Relaxed point defects in BaCu2SnS4 (Ama2)

Each is one defect in a periodic cell, named by the atoms that it adds and removes. Nearby atoms may have rearranged, and its site needn't be the most stable one. Unless it was free, the lattice is the bulk crystal's, which may come from another functional.

Ba in place of one Sn atom (Ba7Cu12S24Sn5, charge -2), relaxed in r2SCAN+rVV10:
48
Lattice="-10.5278 0 0 0 -10.8819 0 0 -5.4409 9.6445" pbc="T T T"
Ba -5.27 -10.857 0.003
S -4.458 -8.096 1.476
S -0.8 -8.093 1.472
S -2.63 -11.496 1.717
S -7.896 -6.755 1.716
S -9.842 -2.75 1.68
S -5.944 -2.746 1.677
S -7.893 -10.166 1.778
S -2.633 -4.166 1.766
Cu -9.276 -8.556 2.51
Cu -6.515 -8.56 2.513
Sn -2.627 -9.213 2.642
Cu -3.912 -2.314 2.644
Cu -1.352 -2.312 2.643
Sn -7.894 -1.598 2.586
Ba -10.502 -5.491 3.168
Ba -5.286 -5.494 3.167
S -10.046 -8.388 4.591
S -5.751 -8.366 4.597
S -7.889 -4.638 4.64
S -4.487 -13.597 4.83
S -0.771 -13.596 4.825
S -2.625 -6.09 4.905
S -7.898 -12.088 4.964
S -2.638 -9.749 4.987
Cu -9.208 -14.031 5.748
Cu -6.581 -14.023 5.743
Cu -3.908 -7.798 5.767
Cu -1.347 -7.792 5.771
Sn -2.628 -3.854 5.845
Ba -7.907 -7.222 6.088
Ba -10.521 -10.876 6.287
Ba -5.278 -10.873 6.278
S -6.021 -13.626 7.949
S -9.767 -13.633 7.952
S -4.52 -8.119 7.993
S -0.737 -8.119 7.992
S -2.634 -11.496 8.078
S -7.894 -10.174 8.139
S -2.637 -15.057 8.207
Cu -3.974 -13.18 8.929
Cu -1.296 -13.178 8.931
S -7.898 -6.683 8.883
Sn -7.894 -12.488 8.989
Sn -2.63 -9.24 9.03
Cu -9.26 -8.568 9.113
Cu -6.534 -8.568 9.116
Ba -10.524 -16.298 9.642

Ba in place of one Sn atom (Ba7Cu12S24Sn5, charge -1, atomic moments summing to 0.8 μB), loosely relaxed in r2SCAN+rVV10:
48
Lattice="-10.5278 0 0 0 -10.8819 0 0 -5.4409 9.6445" pbc="T T T"
S -4.429 -8.069 1.476
S -0.824 -8.065 1.457
S -2.628 -11.492 1.736
S -7.889 -6.814 1.702
S -2.634 -4.145 1.744
S -9.847 -2.737 1.7
S -5.94 -2.735 1.697
S -7.886 -10.176 1.81
Cu -9.315 -8.573 2.44
Cu -6.452 -8.578 2.463
Sn -7.893 -1.628 2.625
Sn -2.619 -9.214 2.653
Cu -3.907 -2.316 2.654
Cu -1.358 -2.315 2.65
Ba -10.493 -5.478 3.164
Ba -5.297 -5.482 3.18
S -10.007 -8.437 4.54
S -5.797 -8.374 4.581
S -7.9 -4.687 4.693
S -4.498 -2.74 4.833
S -0.78 -2.727 4.826
S -2.607 -6.118 4.896
S -7.908 -12.11 4.988
S -2.643 -9.732 4.998
Cu -3.917 -7.831 5.722
Cu -1.284 -7.805 5.739
Cu -9.232 -14.064 5.756
Cu -6.59 -14.049 5.756
Sn -2.633 -3.876 5.831
Ba -7.936 -7.266 6.161
Ba -5.283 -10.891 6.271
Ba -0.003 -10.9 6.284
S -9.768 -13.623 7.958
S -6.018 -13.615 7.956
S -4.535 -8.109 7.966
S -0.714 -8.109 7.966
S -2.642 -11.474 8.064
S -2.637 -15.026 8.201
S -7.896 -10.136 8.158
Cu -3.969 -13.153 8.924
Cu -1.293 -13.145 8.909
S -7.895 -6.618 8.949
Sn -7.893 -12.467 8.966
Sn -2.632 -9.219 9.008
Cu -9.252 -8.528 9.158
Cu -6.539 -8.524 9.151
Ba -5.214 -16.29 9.628
Ba -0.047 -16.287 9.623

Cu in place of one S atom (Ba6Cu13S23Sn6, charge +1), loosely relaxed in r2SCAN+rVV10:
48
Lattice="-10.5278 0 0 0 -10.8819 0 0 -5.4409 9.6445" pbc="T T T"
S -9.834 -2.776 1.541
S -5.992 -2.75 1.548
S -4.481 -8.1 1.603
S -2.634 -11.517 1.721
S -0.747 -8.112 1.693
S -7.909 -6.693 1.749
S -7.823 -10.313 1.803
S -2.661 -4.135 1.829
Cu -9.169 -8.591 2.179
Cu -6.519 -8.395 2.552
Cu -3.992 -2.288 2.616
Cu -1.316 -2.296 2.615
Sn -7.922 -1.799 2.605
Sn -2.65 -9.279 2.653
Ba -10.526 -5.408 3.169
Ba -5.317 -5.406 3.19
Cu -7.422 -9.962 4.157
S -4.544 -13.567 4.82
S -0.766 -13.548 4.818
S -7.901 -12.039 4.948
S -6.234 -8.152 4.872
S -2.67 -6.07 4.939
S -7.921 -4.732 4.933
S -2.598 -9.512 5.038
Cu -4.156 -7.774 5.75
Sn -8.469 -7.132 5.76
Cu -9.32 -14.13 5.894
Cu -6.584 -14.037 5.892
Sn -2.65 -3.789 5.857
Cu -1.662 -7.648 6.141
Ba -5.16 -10.899 6.438
Ba -0.023 -10.839 6.365
S -9.784 -13.56 8.043
S -5.99 -13.58 8.046
S -4.495 -8.14 8.012
S -7.872 -10.201 8.066
S -0.722 -8.163 8.054
S -7.88 -6.7 8.144
S -2.606 -15.001 8.234
S -2.582 -11.52 8.201
Cu -3.937 -13.182 9.047
Sn -7.878 -12.431 9.008
Cu -9.15 -8.516 9.007
Cu -6.544 -8.516 8.975
Cu -1.27 -13.181 9.109
Sn -2.64 -9.259 9.102
Ba -10.494 -5.441 9.526
Ba -5.262 -5.434 9.513

Cu in place of one S atom (Ba6Cu13S23Sn6, charge -1), loosely relaxed in r2SCAN+rVV10:
48
Lattice="-10.5278 0 0 0 -10.8819 0 0 -5.4409 9.6445" pbc="T T T"
S -9.966 -2.819 1.415
S -5.854 -2.8 1.398
S -4.483 -8.099 1.62
S -2.625 -11.501 1.694
S -0.721 -8.098 1.705
S -7.905 -6.745 1.759
S -2.664 -4.207 1.806
S -7.849 -10.437 1.864
Cu -9.15 -8.666 2.183
Sn -2.635 -9.275 2.633
Cu -6.54 -8.531 2.556
Cu -3.966 -2.306 2.562
Cu -1.344 -2.311 2.57
Sn -7.9 -2.213 2.852
Ba -5.371 -5.379 3.139
Ba -10.485 -5.333 3.111
Cu -7.519 -10.198 4.096
S -4.544 -13.518 4.792
S -0.773 -13.487 4.792
S -6.236 -8.217 4.838
S -2.681 -6.009 4.863
S -2.604 -9.514 5.011
S -7.929 -4.741 4.969
S -7.895 -11.905 5.486
Cu -4.179 -7.719 5.665
Sn -8.416 -7.153 5.749
Cu -9.258 -13.939 5.801
Sn -2.649 -3.739 5.843
Cu -6.593 -13.932 5.857
Cu -1.72 -7.606 6.069
Ba -0.01 -10.796 6.432
Ba -5.196 -10.847 6.491
S -4.45 -8.067 7.927
S -0.753 -8.085 7.967
S -9.778 -13.593 8.059
S -5.974 -13.599 8.079
S -7.884 -6.659 8.108
S -2.599 -15.015 8.226
S -2.577 -11.5 8.21
S -7.883 -10.116 8.213
Cu -6.515 -8.478 8.915
Sn -7.882 -12.409 8.99
Cu -9.158 -8.435 8.983
Cu -3.917 -13.193 9.058
Cu -1.262 -13.191 9.103
Sn -2.63 -9.206 9.094
Ba -10.442 -5.47 9.612
Ba -5.316 -5.455 9.612

Cu in place of one S atom (Ba6Cu13S23Sn6, charge -3), relaxed in r2SCAN+rVV10:
48
Lattice="-10.5278 0 0 0 -10.8819 0 0 -5.4409 9.6445" pbc="T T T"
S -10.075 -2.997 1.161
S -4.479 -8.131 1.59
S -6.031 -2.709 1.599
S -2.618 -11.566 1.667
S -0.749 -8.141 1.733
S -7.955 -6.739 1.8
S -7.897 -10.41 1.875
S -2.799 -4.299 1.898
Cu -9.175 -8.649 2.304
Cu -1.365 -2.434 2.516
Sn -2.663 -9.344 2.646
Cu -6.524 -8.498 2.552
Cu -3.992 -2.367 2.574
Sn -8.187 -2.155 2.858
Ba -5.419 -5.385 3.186
Ba -0.072 -5.369 3.183
Cu -7.507 -10.112 4.118
S -4.536 -13.478 4.848
S -0.775 -13.504 4.782
S -6.068 -8.248 4.813
S -2.852 -6.041 4.912
S -7.962 -4.667 4.945
S -2.52 -9.788 4.984
S -7.859 -11.853 5.465
Sn -8.431 -7.19 5.69
Cu -6.612 -13.875 5.833
Cu -9.272 -13.92 5.867
Cu -1.901 -7.886 5.902
Sn -2.662 -3.767 5.86
Cu -4.315 -7.444 5.993
Ba -5.143 -10.769 6.576
Ba -0.007 -10.747 6.571
S -0.186 -7.443 7.155
S -7.675 -6.614 8.031
S -9.769 -13.6 8.094
S -5.993 -13.615 8.088
S -4.409 -8.133 8.128
S -2.583 -15.107 8.237
S -2.587 -11.576 8.212
S -7.822 -10.116 8.265
Cu -9.211 -8.379 8.702
Cu -3.913 -13.235 9.023
Sn -7.876 -12.41 9.031
Cu -1.264 -13.202 9.115
Sn -2.224 -9.133 9.143
Cu -6.529 -8.463 9.059
Ba -10.403 -5.512 9.559
Ba -5.286 -5.493 9.632

Cu in place of one S atom (Ba6Cu13S23Sn6, charge -2, atomic moments summing to 0.8 μB), loosely relaxed in r2SCAN+rVV10:
48
Lattice="-10.5278 0 0 0 -10.8819 0 0 -5.4409 9.6445" pbc="T T T"
S -10.086 -3.015 1.186
S -4.479 -8.123 1.59
S -6.052 -2.707 1.605
S -2.614 -11.586 1.66
S -0.75 -8.159 1.718
S -7.98 -6.747 1.797
S -7.896 -10.439 1.903
S -2.814 -4.299 1.952
Cu -9.18 -8.686 2.271
Cu -6.529 -8.444 2.52
Sn -2.665 -9.357 2.624
Cu -3.998 -2.364 2.587
Cu -1.372 -2.439 2.583
Sn -8.171 -2.106 2.802
Ba -5.419 -5.387 3.187
Ba -0.108 -5.413 3.207
Cu -7.411 -9.991 4.169
S -0.771 -13.53 4.807
S -6.098 -8.195 4.82
S -4.536 -13.481 4.853
S -7.948 -4.608 4.904
S -2.53 -9.79 4.96
S -2.896 -6.063 4.952
S -7.852 -11.907 5.223
Sn -8.444 -7.135 5.697
Cu -9.303 -13.99 5.913
Cu -6.61 -13.869 5.874
Cu -1.919 -7.889 5.878
Sn -2.674 -3.778 5.858
Cu -4.359 -7.456 6.056
Ba -0.005 -10.78 6.509
Ba -5.096 -10.781 6.559
S -0.203 -7.587 7.188
S -7.698 -6.611 8.043
S -9.757 -13.591 8.099
S -5.969 -13.588 8.087
S -2.588 -15.054 8.239
S -7.811 -10.165 8.162
S -4.407 -8.146 8.177
S -2.537 -11.498 8.252
Cu -9.151 -8.417 8.749
Cu -3.893 -13.175 9.031
Sn -7.861 -12.421 9.041
Cu -6.532 -8.477 9.033
Cu -1.262 -13.186 9.104
Sn -2.204 -9.086 9.227
Ba -10.433 -5.526 9.512
Ba -5.281 -5.471 9.611

Cu in place of one Ba atom (Ba5Cu13S24Sn6, charge -1), loosely relaxed in r2SCAN+rVV10:
48
Lattice="-10.5278 0 0 0 -10.8819 0 0 -5.4409 9.6445" pbc="T T T"
S -2.561 -11.564 1.644
S -4.481 -8.194 1.611
S -0.719 -8.091 1.582
S -9.76 -2.795 1.619
S -6.018 -2.707 1.58
S -7.919 -10.193 1.662
S -7.864 -6.78 1.765
S -2.629 -4.178 1.771
Cu -3.951 -2.331 2.547
Sn -2.529 -9.279 2.564
Cu -9.247 -8.58 2.631
Cu -6.551 -8.637 2.63
Cu -1.262 -2.347 2.577
Sn -7.936 -1.548 2.557
Ba -10.481 -5.45 3.148
Ba -5.274 -5.448 3.093
S -9.741 -8.162 4.84
S -5.992 -8.148 4.802
S -4.473 -2.711 4.786
S -0.733 -2.718 4.791
S -2.621 -6.097 4.907
S -7.853 -4.782 4.92
S -7.876 -12.193 4.956
S -2.598 -9.609 4.961
Cu -9.202 -13.993 5.817
Cu -6.528 -13.992 5.824
Cu -3.941 -7.776 5.816
Cu -1.281 -7.765 5.835
Sn -2.599 -3.846 5.844
Sn -7.862 -7.024 5.892
Ba -10.495 -10.903 6.344
Ba -5.277 -10.872 6.315
S -9.749 -13.673 8.001
S -5.972 -13.529 8.017
S -4.532 -8.183 8.023
S -2.568 -11.567 8.11
S -0.854 -7.913 8.091
S -2.606 -15.111 8.247
S -7.972 -10.173 8.16
S -7.941 -6.696 8.241
Cu -1.236 -13.316 9.024
Sn -7.941 -12.476 9.022
Sn -2.629 -9.31 9.036
Cu -6.619 -8.508 9.02
Cu -9.326 -8.397 9.049
Cu -3.912 -13.188 9.066
Cu -1.857 -6.161 9.119
Ba -5.352 -5.41 9.553

Cu in place of one Ba atom (Ba5Cu13S24Sn6, charge -2, atomic moments summing to 0.7 μB), loosely relaxed in r2SCAN+rVV10:
48
Lattice="-10.5278 0 0 0 -10.8819 0 0 -5.4409 9.6445" pbc="T T T"
S -4.49 -8.175 1.621
S -0.719 -8.064 1.591
S -9.75 -2.819 1.597
S -6.048 -2.731 1.553
S -2.583 -11.584 1.697
S -7.91 -10.185 1.663
S -7.876 -6.752 1.761
S -2.649 -4.17 1.79
Sn -2.534 -9.272 2.549
Cu -1.257 -2.363 2.548
Cu -3.987 -2.34 2.521
Sn -7.946 -1.552 2.543
Cu -9.242 -8.564 2.631
Cu -6.561 -8.599 2.633
Ba -5.225 -5.431 3.143
Ba -0.025 -5.431 3.2
S -4.538 -13.543 4.721
S -0.688 -13.549 4.74
S -9.758 -8.144 4.838
S -5.99 -8.128 4.808
S -7.886 -12.145 4.936
S -2.605 -9.53 4.948
S -7.858 -4.764 4.9
S -2.64 -5.934 5.041
Cu -9.195 -13.964 5.804
Cu -6.537 -13.963 5.803
Cu -3.941 -7.682 5.841
Cu -1.309 -7.676 5.833
Sn -7.873 -7.006 5.87
Sn -2.614 -3.587 6.011
Ba -10.515 -10.885 6.343
Ba -5.266 -10.861 6.308
S -2.603 -11.801 7.909
S -9.748 -13.677 7.992
S -5.986 -13.573 8.009
S -4.493 -8.196 8.033
S -7.943 -10.2 8.142
S -0.798 -7.934 8.061
S -7.918 -6.694 8.219
S -2.582 -15.267 8.4
Cu -1.246 -13.416 9.032
Sn -7.935 -12.497 9.022
Sn -2.572 -9.464 8.981
Cu -6.591 -8.529 8.98
Cu -9.296 -8.386 9.032
Cu -3.909 -13.291 9.065
Cu -1.828 -6.317 9.19
Ba -5.332 -5.451 9.561

Cu in place of one Sn atom (Ba6Cu13S24Sn5, charge -3), loosely relaxed in r2SCAN+rVV10:
48
Lattice="-10.5278 0 0 0 -10.8819 0 0 -5.4409 9.6445" pbc="T T T"
S -2.631 -11.57 1.628
S -4.526 -8.195 1.578
S -0.728 -8.196 1.579
S -9.778 -2.787 1.553
S -6.006 -2.778 1.551
S -7.89 -10.28 1.734
S -7.891 -6.887 1.801
S -2.635 -4.234 1.822
Sn -2.629 -9.312 2.564
Cu -3.969 -2.366 2.574
Cu -1.293 -2.362 2.567
Sn -7.893 -1.687 2.612
Cu -9.256 -8.707 2.749
Cu -6.538 -8.71 2.752
Ba -10.373 -5.525 3.313
Ba -5.415 -5.526 3.311
S -4.5 -13.554 4.802
S -0.754 -13.541 4.792
S -2.637 -9.626 4.936
S -9.692 -8.139 4.89
S -6.101 -8.128 4.89
S -2.629 -6.079 4.933
S -7.895 -12.128 4.966
S -7.891 -4.747 4.97
Cu -4.009 -7.763 5.716
Cu -1.256 -7.765 5.717
Cu -9.239 -14.007 5.813
Cu -6.55 -13.999 5.807
Cu -7.895 -6.92 5.792
Sn -2.62 -3.808 5.825
Ba -10.467 -10.774 6.273
Ba -5.325 -10.776 6.262
S -9.783 -13.555 8.002
S -6.006 -13.544 8
S -4.49 -8.17 7.991
S -0.782 -8.158 7.984
S -2.626 -11.521 8.105
S -7.903 -6.716 8.097
S -2.636 -15.042 8.205
S -7.898 -10.215 8.153
Cu -9.217 -8.465 8.943
Cu -6.597 -8.462 8.946
Cu -3.961 -13.187 9.035
Cu -1.304 -13.188 9.04
Sn -7.896 -12.456 9.067
Sn -2.63 -9.277 9.08
Ba -10.398 -5.456 9.449
Ba -5.396 -5.46 9.44

Cu in place of one Sn atom (Ba6Cu13S24Sn5, charge -2, atomic moments summing to 0.9 μB), loosely relaxed in r2SCAN+rVV10:
48
Lattice="-10.5278 0 0 0 -10.8819 0 0 -5.4409 9.6445" pbc="T T T"
S -9.777 -2.758 1.547
S -4.53 -8.181 1.595
S -0.737 -8.18 1.571
S -6.015 -2.775 1.561
S -2.633 -11.56 1.654
S -7.899 -10.242 1.725
S -7.89 -6.85 1.788
S -2.642 -4.208 1.805
Sn -2.625 -9.297 2.571
Cu -3.978 -2.358 2.579
Cu -1.296 -2.357 2.569
Sn -7.894 -1.644 2.588
Cu -6.535 -8.687 2.749
Cu -9.252 -8.632 2.714
Ba -10.423 -5.487 3.239
Ba -5.403 -5.51 3.273
S -4.532 -13.589 4.802
S -0.777 -13.56 4.795
S -6.119 -8.165 4.899
S -9.67 -8.099 4.854
S -2.638 -6.095 4.932
S -7.904 -12.191 4.959
S -2.609 -9.571 4.955
S -7.947 -4.83 5.039
Cu -4.035 -7.754 5.737
Cu -1.222 -7.753 5.723
Cu -6.589 -14.062 5.813
Cu -9.255 -14.026 5.805
Cu -7.894 -7.008 5.845
Sn -2.642 -3.824 5.827
Ba -10.463 -10.798 6.273
Ba -5.299 -10.823 6.277
S -6.008 -13.561 7.996
S -9.782 -13.548 7.999
S -4.472 -8.166 8.002
S -0.753 -8.158 7.987
S -2.624 -11.526 8.104
S -7.878 -10.215 8.136
S -7.857 -6.716 8.112
S -2.636 -15.035 8.204
Cu -9.187 -8.473 8.946
Cu -6.567 -8.473 8.95
Cu -3.972 -13.185 9.038
Cu -1.304 -13.185 9.033
Sn -7.89 -12.456 9.054
Sn -2.611 -9.282 9.064
Ba -10.417 -5.443 9.448
Ba -5.351 -5.453 9.471

Sn in place of one S atom (Ba6Cu12S23Sn7, charge -2), loosely relaxed in r2SCAN+rVV10:
48
Lattice="-10.5278 0 0 0 -10.8819 0 0 -5.4409 9.6445" pbc="T T T"
Sn -7.882 -10.252 1.503
S -4.371 -7.989 1.476
S -0.868 -7.985 1.466
S -9.807 -3.005 1.601
S -5.973 -2.99 1.596
S -2.621 -11.536 1.83
S -7.897 -6.736 1.798
S -2.633 -4.193 1.76
Cu -9.452 -8.571 2.443
Cu -6.337 -8.535 2.425
Sn -2.617 -9.183 2.621
Cu -3.988 -2.376 2.58
Cu -1.272 -2.387 2.582
Sn -7.893 -1.798 2.613
Ba -10.454 -5.508 3.264
Ba -5.332 -5.503 3.252
S -9.813 -8.272 4.648
S -5.979 -8.256 4.642
S -4.537 -2.74 4.806
S -0.721 -2.744 4.804
S -2.633 -6.123 4.926
S -7.901 -12.367 5.041
S -2.635 -9.639 4.979
S -7.889 -4.939 5.091
Cu -4.003 -7.808 5.737
Cu -1.264 -7.805 5.731
Sn -2.63 -3.837 5.756
Cu -9.233 -14.136 5.908
Cu -6.559 -14.127 5.905
Sn -7.898 -7.324 6.12
Ba -10.453 -10.883 6.24
Ba -5.347 -10.88 6.227
S -0.731 -8.123 7.947
S -2.631 -11.409 7.985
S -4.542 -8.13 7.959
S -2.629 -14.88 8.129
S -9.758 -13.544 8.056
S -6.022 -13.538 8.052
S -7.898 -10.092 8.101
Cu -3.966 -13.038 8.906
Cu -1.29 -13.022 8.902
S -7.896 -6.267 8.942
Sn -2.632 -9.217 9.029
Sn -7.889 -12.353 9.065
Cu -9.211 -8.408 9.06
Cu -6.616 -8.378 9.061
Ba -5.014 -5.422 9.524
Ba -0.241 -5.418 9.515

Sn in place of one S atom (Ba6Cu12S23Sn7, charge -1, atomic moments summing to 0.6 μB), loosely relaxed in r2SCAN+rVV10:
48
Lattice="-10.5278 0 0 0 -10.8819 0 0 -5.4409 9.6445" pbc="T T T"
Sn -7.887 -10.276 1.424
S -4.441 -8.088 1.514
S -0.815 -8.079 1.512
S -9.808 -2.95 1.595
S -5.973 -2.94 1.588
S -2.625 -11.55 1.815
S -7.896 -6.599 1.756
S -2.631 -4.194 1.768
Cu -9.292 -8.437 2.441
Cu -6.493 -8.436 2.439
Sn -2.624 -9.227 2.643
Cu -3.985 -2.369 2.587
Cu -1.274 -2.377 2.588
Sn -7.89 -1.811 2.632
Ba -10.478 -5.475 3.267
Ba -5.307 -5.475 3.251
S -9.789 -8.272 4.645
S -5.994 -8.258 4.643
S -4.539 -2.743 4.809
S -0.719 -2.737 4.808
S -2.628 -6.13 4.937
S -7.898 -12.358 5.039
S -2.633 -9.649 4.996
S -7.889 -4.937 5.079
Cu -4.008 -7.808 5.727
Cu -1.256 -7.814 5.719
Sn -2.627 -3.834 5.756
Cu -9.23 -14.135 5.915
Cu -6.562 -14.127 5.908
Sn -7.892 -7.307 6.112
Ba -5.327 -10.892 6.245
Ba -10.465 -10.892 6.258
S -4.54 -8.159 7.95
S -0.731 -8.148 7.939
S -2.63 -14.875 8.136
S -9.76 -13.561 8.07
S -6.023 -13.556 8.064
S -2.629 -11.448 8.051
S -7.896 -10.082 8.072
S -7.902 -6.254 8.897
Cu -3.985 -13.058 8.962
Cu -1.277 -13.053 8.965
Sn -7.89 -12.338 9.027
Sn -2.63 -9.232 9.04
Cu -9.206 -8.418 9.049
Cu -6.62 -8.392 9.045
Ba -4.982 -5.46 9.462
Ba -0.276 -5.455 9.465

Sn in place of one Cu atom (Ba6Cu11S24Sn7, charge +3), loosely relaxed in r2SCAN+rVV10:
48
Lattice="-10.5278 0 0 0 -10.8819 0 0 -5.4409 9.6445" pbc="T T T"
S -5.98 -2.705 1.54
S -7.781 -10.323 1.568
S -4.48 -8.136 1.567
S -0.778 -8.117 1.575
S -9.796 -2.68 1.56
S -2.609 -11.508 1.691
S -7.958 -6.773 1.76
S -2.637 -4.08 1.787
Cu -6.452 -8.618 2.594
Cu -3.973 -2.264 2.577
Cu -1.291 -2.236 2.612
Sn -7.871 -1.74 2.64
Sn -2.696 -9.315 2.671
Sn -9.179 -8.69 2.764
Ba -5.238 -5.408 3.076
Ba -0.065 -5.292 3.122
S -0.761 -13.56 4.797
S -6.053 -8.161 4.79
S -4.529 -2.702 4.765
S -2.651 -6.067 4.897
S -7.898 -4.727 4.866
S -7.929 -12.152 4.969
S -2.625 -9.56 5.034
S -9.908 -7.977 5.028
Cu -9.246 -13.995 5.817
Cu -6.562 -13.977 5.805
Cu -4.014 -7.725 5.782
Sn -2.654 -3.79 5.809
Sn -7.8 -6.905 5.899
Cu -1.453 -7.659 5.989
Ba -5.256 -10.907 6.319
Ba -0.04 -10.923 6.388
S -9.772 -13.667 8.016
S -5.992 -13.645 7.996
S -4.508 -8.198 7.98
S -0.728 -8.238 8.043
S -7.886 -10.255 8.13
S -2.606 -15.014 8.182
S -2.647 -11.558 8.153
S -7.866 -6.8 8.26
Cu -3.962 -13.22 9.009
Cu -1.274 -13.184 8.979
Sn -7.882 -12.526 8.959
Cu -6.527 -8.62 9.026
Sn -2.662 -9.311 9.059
Cu -9.198 -8.63 9.076
Ba -5.154 -5.488 9.434
Ba -0.048 -5.519 9.405

Sn in place of one Cu atom (Ba6Cu11S24Sn7, charge +1), loosely relaxed in r2SCAN+rVV10:
48
Lattice="-10.5278 0 0 0 -10.8819 0 0 -5.4409 9.6445" pbc="T T T"
S -7.575 -10.377 1.411
S -5.94 -2.817 1.54
S -4.553 -8.153 1.554
S -0.847 -8.044 1.558
S -9.752 -2.676 1.579
S -2.588 -11.493 1.69
S -2.629 -4.126 1.811
S -8.057 -6.991 1.876
Sn -7.787 -1.667 2.548
Sn -2.696 -9.248 2.611
Cu -6.549 -8.697 2.612
Cu -3.947 -2.27 2.556
Cu -1.268 -2.25 2.588
Sn -9.403 -9.187 2.971
Ba -5.281 -5.464 3.08
Ba -0.007 -5.347 3.137
S -4.516 -13.537 4.759
S -0.746 -13.528 4.784
S -6.072 -8.17 4.793
S -7.894 -12.108 4.905
S -2.694 -6.037 4.913
S -7.838 -4.674 4.876
S -2.621 -9.535 4.986
S -9.889 -7.785 5.095
Cu -9.217 -13.928 5.779
Cu -6.537 -13.931 5.83
Cu -4.034 -7.739 5.77
Sn -2.643 -3.759 5.788
Sn -7.808 -6.867 5.888
Cu -1.474 -7.658 5.985
Ba -5.277 -10.887 6.326
Ba -10.526 -10.829 6.356
S -9.783 -13.62 7.973
S -6.023 -13.619 8.022
S -4.512 -8.251 7.97
S -2.635 -11.537 8.108
S -0.783 -8.187 8.09
S -2.584 -14.972 8.161
S -7.912 -10.286 8.217
S -7.834 -6.762 8.253
Cu -3.985 -13.184 9
Cu -1.274 -13.147 8.982
Cu -6.54 -8.622 9.016
Sn -7.924 -12.563 9.088
Sn -2.653 -9.326 9.083
Cu -9.218 -8.581 9.051
Ba -5.066 -5.526 9.363
Ba -0.012 -5.464 9.432

One Cu vacancy (Ba16Cu31S64Sn16, charge -1), relaxed in r2SCAN+rVV10:
127
Lattice="10.5278 -10.8819 0 -10.5278 -10.8819 0 10.5278 0 -12.8593" pbc="T T T"
S 9.787 -19.06 -11.283
S 4.522 -13.647 -11.272
S 11.275 -13.622 -11.273
S 15.043 -13.6 -11.272
S 5.993 -8.167 -11.256
S 9.78 -8.17 -11.26
S 16.519 -8.166 -11.275
S 11.29 -2.721 -11.265
S 7.9 -11.544 -11.159
S 18.417 -11.518 -11.164
S 2.671 -10.237 -11.199
S 13.154 -10.236 -11.161
S 7.904 -15.03 -11.088
S 13.153 -6.758 -11.078
S 2.708 -6.711 -11.1
S 7.896 -4.117 -11.086
Sn 7.916 -20.123 -10.272
Cu 6.565 -13.198 -10.256
Sn 2.663 -12.443 -10.293
Cu 3.865 -8.555 -10.274
Cu 6.568 -2.296 -10.252
Cu 9.235 -2.284 -10.262
Cu 9.225 -13.207 -10.247
Sn 13.153 -12.496 -10.246
Sn 7.88 -9.281 -10.25
Cu 11.828 -8.584 -10.237
Cu 14.482 -8.579 -10.234
Ba 10.573 -16.417 -9.771
Ba 5.268 -16.335 -9.731
Ba 5.261 -5.445 -9.745
Ba 10.521 -5.437 -9.741
S -0.753 -13.592 -8.062
S 6.01 -13.599 -8.055
S 9.786 -13.626 -8.061
S 4.477 -8.164 -8.068
S 6.011 -2.718 -8.057
S 4.506 -19.047 -8.046
S 7.886 -16.975 -7.953
S 2.627 -15.674 -7.95
S 11.266 -8.163 -8.049
S 0.711 -8.124 -8.037
S 2.631 -12.217 -7.896
S 13.156 -12.197 -7.871
S -2.65 -9.553 -7.888
S 7.888 -9.57 -7.871
S 7.892 -6.096 -7.949
S 2.643 -4.79 -7.939
Cu 6.535 -7.75 -7.058
Cu 6.566 -18.627 -7.032
Sn 2.624 -17.929 -7.027
Sn 7.892 -14.726 -7.04
Cu 1.293 -14.014 -7.044
Cu 3.954 -14.017 -7.03
Cu 11.831 -14.032 -7.026
Cu -1.299 -7.73 -7.006
Cu 9.212 -7.749 -7.018
Sn 2.58 -7.058 -7.031
Sn 7.896 -3.837 -7.038
Cu 3.96 -3.135 -7.021
Ba 0.002 -10.85 -6.557
Ba 5.241 -10.878 -6.537
Ba 10.522 -10.891 -6.532
Ba 15.789 -10.878 -6.53
S 6.002 -8.164 -4.851
S 6.003 -19.049 -4.835
S 0.738 -13.596 -4.849
S 4.506 -13.606 -4.84
S 11.268 -13.605 -4.84
S -0.77 -8.161 -4.812
S 9.774 -8.172 -4.832
S 4.513 -2.716 -4.836
S 2.624 -17.639 -4.652
S -2.639 -15.013 -4.661
S 7.887 -15.011 -4.659
S -2.632 -11.532 -4.74
S 7.886 -11.537 -4.746
S 2.621 -10.224 -4.74
S 13.154 -10.227 -4.738
S 2.625 -6.752 -4.649
Cu 1.297 -19.465 -3.796
Cu 3.952 -19.457 -3.801
Cu -3.961 -13.186 -3.824
Cu -1.308 -13.187 -3.814
Cu 6.558 -13.189 -3.827
Cu 9.215 -13.188 -3.813
Sn 2.622 -12.481 -3.822
Sn -2.648 -9.285 -3.799
Sn 7.881 -9.283 -3.816
Cu 1.289 -8.573 -3.816
Cu 3.951 -8.572 -3.816
Sn 2.623 -1.601 -3.816
Ba -0.009 -16.323 -3.31
Ba 5.262 -16.326 -3.309
Ba -0.009 -5.44 -3.307
Ba 5.255 -5.443 -3.314
S 0.743 -19.017 -1.618
S -4.518 -13.6 -1.63
S -0.755 -13.603 -1.624
S 6.006 -13.599 -1.628
S -6.017 -8.156 -1.618
S 0.74 -8.162 -1.619
S 4.502 -8.166 -1.627
S -0.753 -2.701 -1.621
S -2.646 -16.976 -1.538
S 2.63 -15.666 -1.547
S -2.635 -6.09 -1.513
S 2.625 -4.788 -1.521
S -7.899 -12.197 -1.442
S 2.625 -12.19 -1.447
S -2.646 -9.575 -1.421
S 7.89 -9.575 -1.441
Cu -1.329 -18.621 -0.57
Sn 2.636 -17.912 -0.574
Sn -2.64 -14.73 -0.605
Cu -6.572 -14.016 -0.602
Cu 1.3 -14.021 -0.611
Cu 3.951 -14.016 -0.6
Cu -1.312 -7.751 -0.588
Cu -3.969 -7.743 -0.587
Cu 6.552 -7.748 -0.616
Sn 2.625 -7.043 -0.597
Sn -2.635 -3.829 -0.603
Cu 1.296 -3.131 -0.603
Ba -5.282 -10.886 -0.072
Ba -0.003 -10.888 -0.091
Ba 5.259 -10.882 -0.092
Ba 0.032 -21.727 -0.045
